Relaxed structures from a DFT study of interstitial Pt in SiC (P63mc)

They can include metastable forms and reference structures, such as a clean host or a free molecule. Learned potentials proposed many of the starting structures, and made any amorphous part.

A periodic cell (C92PtSi92), relaxed in r2SCAN:
185
Lattice="1.5389 7.9964 10.0772 10.7724 7.9964 0 -9.2335 10.6619 0" pbc="T T T"
Si -1.537 2.665 0.001
Si 6.153 5.334 0.002
Si -4.607 7.996 0.013
Si 7.694 7.999 0.001
Si -6.148 10.67 0.014
Si -3.074 10.664 0.005
Si -0.003 10.659 0
Si 3.08 10.659 0.002
Si -4.616 13.333 0.004
Si -1.542 13.325 0.001
Si 1.536 13.32 0.004
Si 4.615 13.327 0.002
C 1.533 2.607 1.831
C -0.054 5.342 1.836
C 3.068 5.306 1.885
C -4.622 7.996 1.893
C -1.569 8.01 1.861
C 1.54 8.006 1.88
C 4.65 8.013 1.857
C 7.704 7.995 1.886
C -6.155 10.661 1.896
C -3.083 10.663 1.889
C -0.005 10.66 1.887
C 3.082 10.662 1.891
C 6.162 10.668 1.885
C 9.233 10.656 1.889
C -4.618 13.327 1.893
C -1.543 13.323 1.888
C 1.533 13.323 1.89
C 4.607 13.328 1.886
C 7.675 13.333 1.878
C -3.074 15.996 1.89
C 0.002 15.986 1.877
C 3.074 15.99 1.882
C 1.537 18.64 1.875
Si -1.569 4.44 2.508
Si 1.435 4.357 2.456
Si -3.091 7.109 2.519
Si -0.042 7.126 2.481
Si 3.122 7.131 2.478
Si 6.169 7.112 2.517
Si 10.768 9.749 2.519
Si -4.62 9.772 2.522
Si -1.549 9.774 2.517
Si 1.537 9.777 2.508
Si 4.63 9.78 2.519
Si 7.695 9.771 2.519
Si -6.16 12.436 2.516
Si -3.082 12.436 2.52
Si -0.005 12.436 2.518
Si 3.072 12.439 2.519
Si 6.143 12.445 2.516
Si -4.614 15.104 2.508
Si -1.532 15.1 2.51
Si 1.539 15.101 2.515
Si 4.611 15.104 2.517
Si 0.005 17.758 2.513
Si 3.076 17.765 2.517
C 1.05 4.103 4.251
Pt 1.743 5.977 4.347
C -0.137 7.171 4.369
C 3.269 7.3 4.39
C -4.623 9.775 4.415
C -1.556 9.781 4.413
C 1.534 9.828 4.401
C 4.65 9.817 4.416
C 7.683 9.758 4.412
C -6.152 12.433 4.413
C -3.073 12.424 4.413
C -0.007 12.442 4.41
C 3.062 12.447 4.411
C 9.051 12.403 4.4
C 6.106 12.453 4.409
C -4.458 15.047 4.406
C -1.488 15.088 4.405
C 1.552 15.1 4.409
C 4.605 15.105 4.411
C 7.652 15.114 4.415
C 0.004 17.738 4.409
C -3.032 17.773 4.416
C 3.081 17.759 4.413
C 1.501 20.343 4.416
Si -1.596 8.011 5.045
Si 9.214 10.627 5.029
Si -3.085 10.66 5.039
Si -0.021 10.677 5.035
Si 3.093 10.678 5.036
Si 6.168 10.689 5.038
Si -4.602 13.293 5.046
Si -1.538 13.32 5.036
Si 1.531 13.328 5.037
Si 4.589 13.334 5.038
Si 7.606 13.344 5.044
Si -2.971 15.995 5.039
Si 0.024 15.978 5.037
Si 3.08 15.989 5.038
Si 6.132 16 5.038
Si 1.528 18.611 5.042
Si -1.511 18.653 5.038
Si 4.615 18.654 5.038
Si 3.034 21.235 5.047
Si 1.483 8.133 5.095
Si 4.72 8.07 5.076
Si 10.524 13.2 5.087
Si -5.648 16.091 5.237
C 1.534 8.017 6.947
C -3.08 10.662 6.927
C -0.005 10.662 6.922
C 3.083 10.662 6.921
C 6.166 10.672 6.928
C -4.61 13.319 6.93
C -1.541 13.325 6.922
C 1.536 13.325 6.923
C 4.608 13.331 6.926
C 7.676 13.335 6.932
C 10.736 13.309 6.947
C -3.051 15.998 6.932
C 0.01 15.992 6.924
C 3.079 15.992 6.926
C 6.149 15.996 6.928
C 9.223 15.995 6.932
C 1.543 18.649 6.933
C -1.526 18.661 6.929
C 4.617 18.658 6.929
C 0 21.319 6.924
C 3.081 21.319 6.936
C -6.07 15.994 7.025
C -4.581 18.677 6.956
Si -0.004 14.215 7.548
Si -7.693 16.876 7.523
Si -0.016 8.892 7.571
Si 3.093 8.889 7.559
Si -1.542 11.55 7.557
Si 1.537 11.548 7.55
Si 4.622 11.554 7.553
Si 7.698 11.558 7.56
Si -3.072 14.215 7.559
Si 3.073 14.217 7.558
Si 6.143 14.221 7.564
Si 9.212 14.222 7.573
Si -4.555 16.911 7.626
Si -1.518 16.887 7.56
Si 1.545 16.877 7.562
Si 4.615 16.882 7.558
Si 7.689 16.884 7.559
Si 0.008 19.545 7.559
Si 3.08 19.541 7.566
Si 6.157 19.54 7.562
Si -3.053 19.565 7.576
Si 1.535 22.196 7.569
Si 4.63 22.191 7.573
C 3.083 8.868 9.439
C 1.536 11.545 9.439
C 4.617 11.544 9.443
C -3.083 14.22 9.45
C -0.015 14.222 9.432
C 3.072 14.214 9.45
C -1.541 16.888 9.447
C 7.7 16.888 9.445
C 3.078 24.869 9.427
C -1.538 11.552 9.451
C 6.151 14.218 9.454
C 9.229 14.219 9.46
C -4.596 16.891 9.492
C 1.537 16.88 9.452
C 4.618 16.883 9.45
C 10.77 16.881 9.457
C 0.001 19.547 9.453
C 3.078 19.54 9.459
C 6.156 19.547 9.455
C -3.068 19.555 9.465
C -1.537 22.216 9.455
C 1.538 22.204 9.458
C 4.615 22.204 9.46
Si 3.077 10.642 10.047
Si -1.546 13.331 10.07
Si 1.518 13.331 10.05
Si 4.612 13.319 10.074
Si -0.01 15.997 10.063
Si 3.078 15.993 10.072
Si 6.166 16 10.061
Si -7.694 18.648 10.065
Si 7.697 18.662 10.075
Si 1.54 23.985 10.067
Si 4.618 23.988 10.073

A periodic cell (C92PtSi92, charge +1, atomic moments summing to 0.6 μB), relaxed in r2SCAN:
185
Lattice="1.5389 7.9964 10.0772 10.7724 7.9964 0 -9.2335 10.6619 0" pbc="T T T"
Si -0.009 5.322 0
Si 3.077 5.321 0.002
Si -1.546 7.99 0.007
Si 1.531 7.977 0.021
Si 4.62 7.983 0.016
Si 7.692 8 -0.001
Si -3.083 10.661 0.002
Si -0.003 10.656 0.004
Si 3.076 10.654 0.001
Si 6.153 10.658 0
Si -1.543 13.331 0.009
Si 4.618 13.322 -0.001
Si -0.002 16 0.009
C 1.536 2.681 1.85
C -4.539 13.37 1.783
C -0.008 5.33 1.89
C 3.081 5.327 1.894
C -4.619 7.988 1.885
C -1.546 7.994 1.891
C 1.532 7.987 1.9
C 4.617 7.99 1.896
C 7.694 8 1.888
C -6.141 10.65 1.851
C -3.079 10.662 1.893
C -0.001 10.656 1.888
C 3.073 10.653 1.885
C 6.149 10.659 1.885
C 9.211 10.672 1.861
C -1.526 13.328 1.889
C 1.543 13.317 1.882
C 4.615 13.318 1.884
C 7.688 13.323 1.885
C -3.062 16.002 1.884
C 0.005 15.991 1.893
C 3.08 15.966 1.861
C 1.529 18.649 1.883
Si -6.065 12.492 2.348
Si -1.549 4.443 2.512
Si 1.535 4.446 2.501
Si -3.081 7.099 2.514
Si -0.009 7.108 2.521
Si 3.077 7.106 2.524
Si 6.158 7.112 2.52
Si -4.615 9.764 2.501
Si -1.54 9.771 2.52
Si 1.536 9.767 2.521
Si 4.612 9.769 2.517
Si 7.683 9.776 2.514
Si 10.737 9.787 2.468
Si -3.061 12.446 2.506
Si 0.007 12.432 2.517
Si 3.078 12.429 2.515
Si 6.15 12.433 2.516
Si -4.596 15.113 2.504
Si -1.533 15.102 2.519
Si 1.541 15.09 2.514
Si 4.617 15.09 2.511
Si 3.076 17.728 2.47
Si -0.01 17.764 2.509
C -5.783 12.666 4.142
C 1.513 4.545 4.406
C -0.019 7.139 4.413
C 3.075 7.117 4.414
C -4.541 9.694 4.407
C -1.535 9.774 4.412
C 1.536 9.77 4.412
C 4.602 9.773 4.41
C 7.655 9.777 4.413
C -3.014 12.441 4.409
C 0.017 12.421 4.41
C 3.078 12.424 4.41
C 6.151 12.43 4.411
C 9.218 12.443 4.414
C -1.536 15.094 4.413
C 1.523 15.06 4.414
C 4.618 15.074 4.414
C 7.709 15.076 4.409
C -4.576 15.162 4.409
C 3.01 17.595 4.392
C -0.062 17.733 4.405
C -3.083 17.786 4.412
Pt 3.354 19.693 4.375
C 1.362 20.457 4.387
Si -0.049 5.396 5.039
Si -1.55 8.008 5.037
Si 1.535 8.001 5.035
Si 4.609 8.002 5.032
Si -3.049 10.669 5.039
Si 0.002 10.652 5.034
Si 3.069 10.652 5.034
Si 6.128 10.659 5.034
Si -1.5 13.321 5.037
Si 1.54 13.296 5.038
Si 4.613 13.301 5.036
Si 7.683 13.318 5.036
Si 6.185 15.914 5.042
Si -6.133 16.018 5.037
Si -3.051 16.023 5.037
Si -0.009 15.959 5.042
Si -1.571 18.667 5.039
Si 9.145 10.683 5.061
Si -4.474 13.411 5.058
Si 3.055 15.892 5.068
Si 1.391 18.57 5.117
Si 4.732 18.251 5.221
Si 2.796 21.617 5.211
C 1.532 7.993 6.921
C -3.077 10.656 6.923
C -0.006 10.655 6.92
C 3.071 10.655 6.921
C 6.147 10.66 6.92
C -4.613 13.325 6.929
C -1.533 13.322 6.925
C 1.535 13.314 6.925
C 4.611 13.316 6.924
C 7.688 13.327 6.921
C 10.755 13.334 6.929
C -6.156 15.994 6.921
C -3.071 15.993 6.924
C 0 15.982 6.93
C 6.153 15.971 6.934
C 9.223 15.994 6.924
C -4.621 18.655 6.919
C -1.545 18.658 6.924
C -0.017 21.326 6.939
C 3.072 15.964 6.952
C 1.511 18.639 6.963
C 4.637 18.596 7.016
C 3.04 21.367 7.008
Si 3.072 8.88 7.55
Si -4.612 16.879 7.548
Si -3.085 19.544 7.55
Si -0.006 8.882 7.552
Si -1.538 11.547 7.555
Si 1.531 11.541 7.551
Si 4.608 11.543 7.551
Si 7.683 11.557 7.554
Si -3.067 14.217 7.564
Si 0.001 14.205 7.564
Si 3.07 14.187 7.574
Si 6.149 14.195 7.566
Si 9.219 14.224 7.562
Si 4.615 16.818 7.627
Si -7.7 16.883 7.554
Si -1.538 16.88 7.56
Si 1.531 16.853 7.586
Si 7.691 16.875 7.563
Si 3.065 19.536 7.555
Si 6.175 19.542 7.571
Si -0.026 19.551 7.581
Si 1.492 22.239 7.618
Si 4.627 22.225 7.565
C 3.074 8.88 9.443
C -1.548 11.548 9.443
C 1.526 11.548 9.438
C 4.617 11.547 9.437
C -4.615 16.871 9.435
C 10.767 16.88 9.444
C -3.074 19.547 9.436
C 3.074 19.54 9.445
C -1.52 22.227 9.424
C 4.621 22.204 9.446
C 3.077 24.871 9.446
C -3.076 14.213 9.452
C -0.004 14.212 9.455
C 3.073 14.201 9.463
C 6.154 14.208 9.458
C 9.234 14.222 9.453
C -1.538 16.881 9.453
C 1.537 16.87 9.468
C 4.612 16.855 9.492
C 7.687 16.878 9.454
C -0.005 19.549 9.465
C 6.155 19.543 9.455
C 1.529 22.22 9.482
Si 3.068 10.666 10.046
Si -4.613 18.647 10.046
Si -3.048 21.341 10.016
Si 1.533 7.992 10.065
Si -0.012 10.662 10.058
Si -1.542 13.321 10.075
Si 7.701 13.33 10.075
Si -3.078 15.988 10.072
Si 3.079 21.32 10.074
Si 4.619 23.978 10.059

A periodic cell (C48PtSi48), relaxed in r2SCAN:
97
Lattice="0 0 10.0772 9.2335 5.3309 0 0 10.6619 0" pbc="T T T"
Si 1.512 2.686 0.007
Si 4.643 2.689 0.028
Si 0.01 5.33 0.004
Si 3.082 5.314 0.005
Si 6.161 5.32 0.004
Si 9.203 5.343 0.007
Si 4.633 7.943 0.013
Si 1.528 7.958 0.032
Si 7.699 7.993 0
Si 6.207 10.673 0.013
Si 7.709 13.33 0.006
C 3.059 10.671 1.833
C 1.518 2.694 1.874
C 4.631 2.691 1.892
C 0.004 5.332 1.893
C 3.079 5.327 1.892
C 6.157 5.325 1.893
C 9.197 5.333 1.873
C 1.523 7.969 1.894
C 4.631 7.963 1.872
C 7.7 7.992 1.886
C 6.189 10.664 1.871
C 7.697 13.326 1.893
Si 3.067 1.824 2.422
Si 1.491 9.757 2.425
Si 4.632 9.761 2.388
Si 1.538 4.452 2.526
Si 4.618 4.451 2.534
Si 3.079 7.101 2.51
Si 6.169 7.097 2.516
Si 9.232 7.107 2.509
Si 7.708 9.764 2.517
Si 6.159 12.438 2.511
Si 9.225 12.431 2.536
Si 7.684 15.097 2.527
C 4.761 9.7 4.187
C 3.05 1.863 4.305
C 1.455 9.757 4.306
C 0.002 1.775 4.404
C 4.621 4.434 4.427
C 1.546 4.451 4.417
C 0.01 7.109 4.428
C 3.078 7.092 4.406
C 6.194 7.069 4.408
C 7.746 9.76 4.409
C 6.168 12.446 4.408
C 7.691 15.093 4.417
Si 2.987 10.72 4.485
Si 1.524 2.678 5.027
Si 0.027 5.337 5.048
Si 3.082 5.318 5.048
Si 6.165 5.304 5.049
Si 9.218 5.336 5.027
Si 4.647 7.897 4.991
Si 1.558 8.012 5.041
Si 7.709 7.989 5.041
Si 6.25 10.684 4.994
Si 4.614 13.307 5.039
Si 7.708 13.33 5.048
Pt 4.16 10.001 6.125
C 1.533 2.676 6.912
C 4.615 2.677 6.935
C 0.021 5.33 6.927
C 3.08 5.321 6.932
C 6.162 5.31 6.927
C 9.221 5.328 6.914
C 1.523 7.986 6.94
C 7.721 7.981 6.923
C 7.702 13.33 6.932
C 4.665 7.904 6.983
C 6.252 10.667 6.973
Si 1.457 0.936 7.619
Si 3.071 3.549 7.563
Si 0.009 3.564 7.551
Si 1.546 6.204 7.562
Si 4.628 6.171 7.576
Si 7.688 6.206 7.551
Si 6.217 8.85 7.603
C 2.989 10.71 7.609
Si 7.742 11.566 7.575
Si 6.168 14.212 7.561
Si 9.232 14.223 7.565
Si 2.995 8.807 7.734
Si 4.641 11.649 7.721
C 7.677 6.221 9.444
C 9.223 8.899 9.444
C 1.453 0.939 9.508
C 3.08 3.539 9.459
C 1.547 6.2 9.454
C 4.625 6.178 9.46
C 0.014 8.891 9.461
C 6.16 8.883 9.477
C 7.732 11.563 9.459
C 6.175 14.217 9.454
C 3.083 8.792 9.569
C 4.699 11.591 9.562
Si 3.065 10.668 9.915

A periodic cell (C48PtSi48, charge +1, atomic moments summing to 0.6 μB), relaxed in r2SCAN:
97
Lattice="0 0 10.0772 9.2335 5.3309 0 0 10.6619 0" pbc="T T T"
Si 1.501 2.685 0.022
Si 6.163 5.349 0.004
Si 9.224 5.336 0.01
Si 1.54 8.017 0.007
Si 4.618 8.008 0.005
Si 7.679 8.007 0.006
Si 6.174 10.662 0.006
Si 9.224 10.686 0.008
Si 3.073 5.396 0.056
C 1.527 2.677 1.89
C 4.631 2.681 1.858
C 0.002 5.344 1.886
C 6.165 5.344 1.884
C 9.232 5.335 1.883
C 3.081 5.361 1.914
C 1.547 8.006 1.887
C 4.621 8.003 1.887
C 7.692 8.002 1.884
C 3.084 10.66 1.865
C 6.171 10.656 1.873
C 7.714 13.339 1.866
Si 3.083 1.779 2.455
Si 7.696 4.445 2.513
Si 1.539 4.463 2.509
Si 4.626 4.465 2.5
Si 0.01 7.118 2.513
Si 3.083 7.13 2.535
Si 6.157 7.116 2.518
Si 9.219 7.105 2.504
Si 1.537 9.779 2.502
Si 4.628 9.776 2.5
Si 7.705 9.775 2.514
Si 6.187 12.433 2.464
C 3.088 12.404 4.309
C 6.237 12.406 4.336
C 1.539 4.465 4.401
C 4.638 4.468 4.394
C 0.025 7.109 4.403
C 3.088 7.11 4.422
C 6.161 7.11 4.41
C 9.205 7.092 4.388
C 1.531 9.763 4.393
C 4.642 9.758 4.394
C 7.714 9.765 4.405
C 7.699 15.104 4.408
Si 1.459 2.701 4.947
Si 4.761 13.354 4.887
Si 0.001 5.344 5.036
Si 3.083 5.329 5.04
Si 6.173 5.344 5.037
Si 1.55 7.995 5.034
Si 4.629 7.988 5.039
Si 7.687 7.998 5.035
Si 3.087 10.596 4.973
Si 6.18 10.648 5.013
Si 0.003 10.657 5.027
Si 7.737 13.328 5.024
Pt 3.219 2.15 6.59
C 5.146 13.164 6.774
C 1.281 2.683 6.925
C 9.206 5.319 6.915
C 3.049 5.44 6.935
C 6.157 5.351 6.927
C 1.547 8.024 6.917
C 4.625 7.991 6.925
C 7.667 7.993 6.92
C 3.079 10.561 6.906
C 6.224 10.605 6.904
C 9.23 10.69 6.925
C 7.784 13.331 6.915
Si 7.715 11.571 7.55
Si 1.446 0.843 7.62
Si 4.626 6.235 7.575
Si 7.691 6.236 7.559
Si 1.504 6.29 7.565
Si 3.089 8.847 7.564
Si 0.035 8.891 7.554
Si 6.153 8.856 7.555
Si 9.126 8.941 7.586
Si 4.756 11.44 7.625
Si 6.298 14.261 7.568
Si 2.758 3.856 7.762
C 6.175 3.581 9.444
C 7.699 6.235 9.45
C 0.012 8.903 9.444
C 3.082 8.885 9.448
C 6.15 8.893 9.445
C 7.693 11.569 9.444
C 1.534 0.902 9.475
C 3.043 3.624 9.54
C 1.532 6.244 9.46
C 4.62 6.232 9.464
C 9.202 8.913 9.466
C 4.635 11.557 9.467
Si 4.627 2.695 10.047
Si 3.083 10.659 10.066
Si 7.708 13.343 10.068

A periodic cell (C48PtSi48), relaxed in r2SCAN:
97
Lattice="0 0 10.0772 9.2335 5.3309 0 0 10.6619 0" pbc="T T T"
Si 3.098 5.322 0
Si 4.634 7.985 0.011
C 1.52 2.701 1.826
C 4.68 13.362 1.827
C 0.001 5.339 1.876
C 3.099 5.325 1.885
C 6.176 5.345 1.875
C 1.551 7.958 1.861
C 4.629 7.991 1.891
C 7.686 8.017 1.857
C 0.009 10.657 1.869
C 3.107 10.681 1.875
C 6.168 10.668 1.885
C 7.71 13.331 1.882
Si 3.115 1.906 2.447
Si 1.541 4.461 2.5
Si 4.646 4.453 2.519
Si 0.004 7.105 2.515
Si 3.092 7.096 2.514
Si 6.174 7.114 2.51
Si 9.214 7.132 2.473
Si 1.552 9.724 2.471
Si 4.63 9.774 2.5
Si 7.702 9.781 2.512
Si 6.168 12.446 2.506
Si 7.704 15.108 2.498
C 3.148 2.359 4.245
Pt 1.862 11.492 4.329
C 4.686 4.511 4.413
C 1.499 4.604 4.392
C 3.104 7.088 4.411
C 6.203 7.105 4.404
C 9.132 7.184 4.363
C 1.48 9.518 4.387
C 4.747 9.676 4.397
C 7.696 9.794 4.406
C 6.17 12.441 4.404
C 9.209 12.432 4.409
C 7.669 15.087 4.394
Si 4.688 2.74 5.04
Si 3.117 5.338 5.023
Si 6.184 5.36 5.034
Si 4.67 7.919 5.032
Si 7.686 8.038 5.038
Si 6.189 10.676 5.036
Si 9.195 10.703 5.036
Si 7.703 13.322 5.029
Si 1.546 2.938 5.083
Si 9.112 5.302 5.093
Si 1.535 7.878 5.073
Si 3.252 10.182 5.233
C 1.552 2.702 6.94
C 0.002 5.333 6.923
C 3.099 5.324 6.917
C 6.18 5.333 6.921
C 4.636 7.976 6.926
C 7.701 8.001 6.924
C 6.176 10.66 6.92
C 4.644 13.326 6.926
C 7.711 13.323 6.916
C 9.231 15.982 6.947
C 1.553 7.96 6.954
C 3.133 10.589 7.02
Si 1.561 11.549 7.521
Si 3.11 3.559 7.558
Si 1.552 6.189 7.565
Si 4.639 6.204 7.559
Si 7.701 6.229 7.569
Si 3.098 8.819 7.622
Si 0.014 8.864 7.564
Si 6.167 8.884 7.558
Si 9.231 8.896 7.56
Si 4.656 11.55 7.565
Si 7.708 11.552 7.56
Si 6.185 14.22 7.551
C 3.103 3.555 9.441
C 1.556 6.195 9.448
C 4.635 6.214 9.45
C 6.157 8.891 9.445
C 9.231 8.894 9.436
C 1.559 11.553 9.424
C 4.643 11.559 9.447
C 7.707 11.555 9.449
C 6.192 14.229 9.433
C 7.711 6.23 9.451
C 0.023 8.877 9.451
C 3.092 8.86 9.486
Si 1.542 2.678 10.041
Si 4.656 13.342 10.046
Si 0.007 5.33 10.073
Si 6.177 5.336 10.071
Si 1.55 7.967 10.072
Si 7.697 8.009 10.062
Si 0.019 10.663 10.061
Si 3.1 10.665 10.066
Si 6.169 10.667 10.076
Si 7.713 13.33 10.073

A periodic cell (C48PtSi48, charge +2), relaxed in HSE06:
97
Lattice="0 0 10.0772 9.2335 5.3309 0 0 10.6619 0" pbc="T T T"
Si 3.076 5.326 0.002
Si 1.533 7.972 0.005
Si 4.617 7.979 0.016
Si 7.671 8.002 0.005
Si 6.151 10.661 0.002
Si 9.219 10.67 0.015
C 4.699 2.712 1.773
C 1.54 2.684 1.851
C 3.077 5.327 1.894
C 6.164 5.339 1.882
C 1.542 7.974 1.881
C 4.617 7.985 1.899
C 7.678 8.009 1.88
C 3.095 10.653 1.851
C 6.152 10.662 1.894
C 9.225 10.667 1.898
C 7.706 13.329 1.882
C 9.23 15.99 1.892
Si 3.169 1.83 2.283
Si 7.687 4.437 2.502
Si 1.529 4.45 2.5
Si 4.629 4.452 2.49
Si 3.078 7.099 2.518
Si 6.156 7.106 2.514
Si 9.205 7.122 2.467
Si 1.539 9.741 2.467
Si 4.619 9.761 2.5
Si 7.688 9.777 2.518
Si 6.17 12.444 2.49
Si 9.231 12.44 2.514
C 3.462 2 4.122
Pt 1.896 1.095 4.376
C 1.502 4.535 4.409
C 4.619 4.48 4.4
C 3.07 7.104 4.419
C 6.162 7.09 4.41
C 9.117 7.11 4.398
C 1.488 9.67 4.398
C 4.679 9.695 4.409
C 7.689 9.768 4.419
C 6.189 12.419 4.399
C 9.218 12.452 4.41
C 7.644 15.074 4.401
Si 3.079 5.342 5.049
Si 6.148 5.343 5.044
Si 4.636 7.923 5.048
Si 6.167 10.656 5.048
Si 9.179 10.716 5.047
Si 7.7 13.313 5.044
Si 4.771 2.754 5.085
Si 9.094 5.251 5.113
Si 1.519 7.925 5.074
Si 7.625 8.014 5.075
Si 1.205 2.981 5.254
Si 3.185 10.215 5.252
C 4.612 2.662 6.934
C 3.07 5.329 6.926
C 6.148 5.33 6.922
C 1.528 7.976 6.947
C 4.607 7.977 6.933
C 7.672 7.996 6.948
C 6.151 10.654 6.926
C 9.212 10.662 6.933
C 7.691 13.319 6.922
C 1.488 2.704 7.025
C 9.206 5.314 6.953
C 3.087 10.597 7.024
Si 3.079 3.572 7.57
Si 1.526 6.199 7.575
Si 4.612 6.205 7.571
Si 7.67 6.221 7.583
Si 3.073 8.815 7.631
Si 6.133 8.882 7.575
Si 9.171 8.914 7.631
Si 1.519 11.537 7.562
Si 4.633 11.541 7.569
Si 7.681 11.552 7.571
Si 6.171 14.224 7.558
Si 9.224 14.192 7.583
C 1.536 0.886 9.447
C 3.084 3.556 9.444
C 6.188 3.572 9.422
C 4.622 11.553 9.444
C 1.532 6.202 9.459
C 4.616 6.211 9.458
C 7.693 6.227 9.463
C 0.007 8.878 9.463
C 3.076 8.851 9.486
C 6.138 8.886 9.459
C 9.203 8.899 9.486
C 7.687 11.552 9.458
Si 1.526 2.678 10.044
Si 4.656 2.688 10.006
Si 3.083 10.644 10.044
Si 6.159 5.333 10.073
Si 7.698 13.328 10.073
Si 9.229 15.989 10.073

A periodic cell (C48PtSi48, charge +1, net moment 1 μB), relaxed in HSE06:
97
Lattice="0 0 10.0772 9.2335 5.3309 0 0 10.6619 0" pbc="T T T"
Si 3.078 5.323 0.005
Si 6.159 5.333 0
Si 1.535 7.971 0.003
Si 4.615 7.983 0.015
Si 7.671 8.005 0.003
Si 6.15 10.665 0.004
Si 9.222 10.666 0.015
Si 7.699 13.328 0
C 4.694 2.709 1.788
C 1.536 2.678 1.852
C 3.08 5.323 1.894
C 6.163 5.341 1.885
C 1.541 7.968 1.875
C 4.614 7.988 1.898
C 7.672 8.012 1.875
C 3.088 10.653 1.853
C 6.151 10.666 1.894
C 9.226 10.663 1.897
C 7.707 13.328 1.885
C 9.227 15.988 1.887
Si 3.167 1.83 2.349
Si 1.533 4.441 2.503
Si 4.63 4.448 2.506
Si 7.688 4.438 2.505
Si -0.001 7.104 2.518
Si 3.077 7.096 2.52
Si 6.153 7.109 2.518
Si 9.198 7.124 2.476
Si 1.536 9.734 2.476
Si 4.613 9.769 2.503
Si 7.685 9.778 2.52
Si 6.167 12.447 2.505
C 3.438 1.997 4.149
C 7.642 4.411 4.402
C 1.511 4.538 4.406
C 4.642 4.489 4.409
C 3.077 7.094 4.418
C 6.153 7.102 4.413
C 9.067 7.128 4.397
C 1.476 9.617 4.397
C 4.687 9.701 4.406
C 7.684 9.778 4.418
Pt 1.807 11.701 4.367
C 6.207 12.435 4.409
C 9.224 12.438 4.413
Si 3.095 5.334 5.043
Si 6.152 5.352 5.042
Si 4.63 7.933 5.045
Si 6.168 10.673 5.043
Si 9.186 10.705 5.044
Si 7.71 13.312 5.041
Si 4.748 2.742 5.061
Si 9.09 5.247 5.114
Si 1.527 7.915 5.069
Si 7.621 8.025 5.069
Si 1.259 2.958 5.216
Si 3.192 10.268 5.217
C 4.619 2.666 6.931
C 3.075 5.328 6.926
C 6.152 5.334 6.924
C 1.532 7.972 6.949
C 4.609 7.98 6.933
C 7.671 8.001 6.949
C 6.152 10.659 6.926
C 9.216 10.662 6.933
C 7.696 13.322 6.924
C 1.497 2.707 7.011
C 3.094 10.602 7.012
C 9.205 15.975 6.96
Si 3.085 3.568 7.567
Si 1.53 6.198 7.573
Si 4.615 6.208 7.569
Si 7.673 6.225 7.583
Si 3.074 8.824 7.619
Si 6.134 8.886 7.573
Si 9.181 8.91 7.618
Si 1.525 11.541 7.55
Si 4.633 11.547 7.566
Si 7.684 11.553 7.569
Si 6.171 14.223 7.554
Si 9.228 14.193 7.583
C 1.536 0.886 9.441
C 3.085 3.555 9.445
C 6.186 3.571 9.425
C 4.622 11.555 9.445
C 1.535 6.199 9.458
C 4.617 6.213 9.458
C 7.692 6.228 9.463
C 0.008 8.877 9.463
C 3.075 8.855 9.479
C 6.137 8.89 9.458
C 9.207 8.896 9.479
C 7.689 11.552 9.458
Si 4.653 2.685 10.021
Si 1.529 2.674 10.051
Si 9.231 5.328 10.073
Si 3.081 10.648 10.052

A periodic cell (C48PtSi48), relaxed in HSE06:
97
Lattice="0 0 10.0772 9.2335 5.3309 0 0 10.6619 0" pbc="T T T"
Si 6.175 5.322 0.011
Si 7.713 7.984 0
C 1.543 2.589 1.823
C 9.195 10.661 1.826
C 3.068 5.295 1.879
C 6.165 5.321 1.892
C 1.55 7.988 1.87
C 4.657 8.005 1.861
C 7.709 7.98 1.886
C 3.084 10.644 1.881
C 6.151 10.655 1.877
C 4.619 13.313 1.886
C 7.676 13.324 1.858
C 9.231 15.969 1.877
Si 1.442 4.338 2.444
Si 0.006 1.746 2.519
Si 4.619 4.429 2.501
Si 3.13 7.119 2.472
Si 6.171 7.098 2.516
Si 1.54 9.76 2.498
Si 4.621 9.768 2.517
Si 7.682 9.76 2.502
Si 3.079 12.42 2.506
Si 6.154 12.426 2.512
Si 9.205 12.442 2.478
Si 7.698 15.084 2.511
C 1.07 4.097 4.247
Pt 1.742 5.968 4.331
C 4.763 4.378 4.398
C 9.214 7.015 4.411
C 6.185 7.092 4.413
C 3.26 7.274 4.389
C 7.529 9.732 4.391
C 1.545 9.806 4.392
C 4.607 9.796 4.411
C 3.085 12.425 4.404
C 6.144 12.429 4.407
C 9.126 12.484 4.37
C 7.72 15.065 4.405
Si 1.511 2.569 5.038
Si 6.25 5.322 5.031
Si 7.711 7.961 5.019
Si 3.087 10.66 5.03
Si 6.095 10.678 5.036
Si 4.624 13.29 5.036
Si 7.661 13.315 5.039
Si 9.225 15.952 5.034
Si 1.502 8.121 5.09
Si 4.711 8.055 5.07
Si 8.997 10.521 5.083
Si 3.571 5.418 5.227
C 1.554 2.646 6.926
C 6.179 5.325 6.925
C 1.547 8.004 6.945
C 7.71 7.98 6.914
C 0.01 10.641 6.922
C 3.089 10.65 6.918
C 9.207 10.632 6.94
C 6.155 10.659 6.923
C 4.628 13.311 6.921
C 7.694 13.319 6.926
C 3.168 5.321 7.017
C 4.654 8 6.952
Si 1.552 6.203 7.517
Si 1.55 11.526 7.55
Si 0.01 3.525 7.557
Si 3.099 3.523 7.565
Si 4.682 6.236 7.625
Si 7.717 6.209 7.558
Si 3.103 8.883 7.564
Si 6.188 8.889 7.564
Si 4.622 11.539 7.56
Si 7.684 11.549 7.562
Si 6.162 14.208 7.558
Si 9.23 14.207 7.569
C 0.013 3.533 9.441
C 3.086 3.53 9.447
C 6.153 3.552 9.445
C 1.548 6.203 9.422
C 7.709 6.208 9.449
C 3.096 8.871 9.45
C 6.186 8.885 9.448
C 1.547 11.514 9.431
C 4.621 11.539 9.45
C 7.687 11.551 9.438
C 4.646 6.221 9.49
C 0.001 8.868 9.452
Si 1.547 2.624 10.043
Si 9.226 10.654 10.039
Si 3.086 5.311 10.068
Si 1.549 7.98 10.061
Si 4.648 8.003 10.071
Si 0.007 10.643 10.071
Si 3.085 10.645 10.073
Si 6.161 10.657 10.073
Si 4.62 13.314 10.076
Si 7.686 13.321 10.063
